Relaxed structures from a DFT study of the aqueous cleavage of the Ge-Si bond of Ge(GeH3)(SiH3)(OH)-SiH3 (a cluster model of SiGe) by OH⁻; 3 further explicit waters

They can include metastable forms and fragments. Learned potentials proposed many of the starting structures.

The reactants' complex (2 Ge, 17 H, 5 O and 2 Si atoms, charge -1, singlet), relaxed in B3LYP-D4 in a continuum of water:
26
pbc="F F F"
O -0.165 0.993 -0.132
Ge 0.601 -0.605 -0.389
Si 0.421 -1.908 1.627
Ge -0.591 -1.756 -2.2
Si 2.907 -0.286 -0.994
O -0.132 1.852 2.317
O -2.754 0.786 -0.288
O 0.969 2.939 -1.446
O -2.738 0.835 2.52
H -2.866 0.758 1.548
H 1.113 -1.245 2.766
H -1.005 -2.1 2.004
H 1.034 -3.251 1.435
H -0.543 -0.929 -3.505
H -2.081 -1.963 -1.836
H 0.016 -3.145 -2.501
H 3.596 0.587 -0.004
H 3.032 0.348 -2.334
H 3.621 -1.592 -1.034
H -0.088 1.51 1.357
H -1.738 0.864 -0.266
H -2.924 -0.077 -0.695
H 0.521 2.17 -0.959
H 1.031 2.645 -2.366
H 0.581 1.393 2.785
H -1.818 1.178 2.589

The products' complex (2 Ge, 17 H, 5 O and 2 Si atoms, charge -1, singlet), relaxed in B3LYP-D4 in a continuum of water:
26
pbc="F F F"
O -0.028 1.386 -2.402
Ge -0.04 0.037 -1.105
Si -1.124 -1.854 -2.139
Ge 2.332 -0.249 -0.512
Si 0.014 -1.647 2.652
O -3.316 -0.392 0.61
O 1.066 3.568 -1.003
O 0.251 2.556 1.494
O -1.008 0.732 0.177
H 0.54 1.152 -3.153
H -0.296 -2.362 -3.267
H -1.309 -2.956 -1.16
H -2.453 -1.456 -2.672
H 3.212 -0.078 -1.771
H 2.776 0.798 0.531
H 2.608 -1.652 0.071
H 0.497 -2.644 3.642
H 0.96 -0.508 2.611
H -0.063 -2.288 1.319
H -3.161 -1.054 1.299
H 0.7 2.851 -1.568
H 0.834 3.278 -0.091
H -2.409 0.033 0.451
H 0.998 2.113 1.923
H -1.331 -1.174 3.06
H -0.25 1.808 1.005

An intermediate (2 Ge, 17 H, 5 O and 2 Si atoms, charge -1, singlet), relaxed in B3LYP-D4 in a continuum of water:
26
pbc="F F F"
O -0.133 1.818 -0.345
Ge 0.349 -0.193 0.326
Si -0.228 -0.954 -1.864
Ge 2.623 0.56 0.787
Si -1.302 0.061 2.037
O -1.462 -3.589 0.967
O -2.697 2.076 -0.948
O 1.52 2.327 -2.354
O 0.761 -2.14 0.783
H 0.061 2.45 0.363
H -1.123 -2.14 -1.771
H 0.999 -1.383 -2.59
H -0.915 0.071 -2.689
H 3.344 -0.368 1.794
H 2.643 1.994 1.366
H 3.473 0.579 -0.507
H -1.065 -0.876 3.17
H -1.3 1.446 2.582
H -2.666 -0.21 1.506
H -1.911 -3.445 0.121
H -0.62 -3.046 0.897
H -3.077 1.192 -0.841
H 2.332 1.852 -2.122
H -1.724 1.967 -0.717
H 0.898 2.147 -1.584
H 1.219 -2.195 1.635

An intermediate (2 Ge, 17 H, 5 O and 2 Si atoms, charge -1, singlet), relaxed in B3LYP-D4 in a continuum of water:
26
pbc="F F F"
O 0.057 0.917 -1.409
Ge -0.196 -0.748 -0.689
Si -2.583 -0.992 -0.617
Ge 1.233 -2.339 -1.868
Si -1.916 0.622 2.843
O 2.797 1.222 -1.607
O -1.097 2.954 0.034
O 2.939 0.481 1.021
O 0.498 -0.676 1
H 1.022 1.085 -1.551
H -3.047 -1.367 -1.979
H -3.231 0.281 -0.221
H -2.946 -2.073 0.33
H 0.896 -2.32 -3.371
H 2.71 -1.947 -1.672
H 1.003 -3.757 -1.314
H -1.771 1.032 4.307
H -2.419 1.978 2.336
H -3.288 -0.033 2.96
H 3.098 0.469 -2.139
H -1.476 2.516 0.816
H -0.672 2.222 -0.476
H 2.946 0.939 -0.668
H 2.05 0.037 1.078
H -0.189 -0.288 1.636
H 3.583 -0.215 1.221
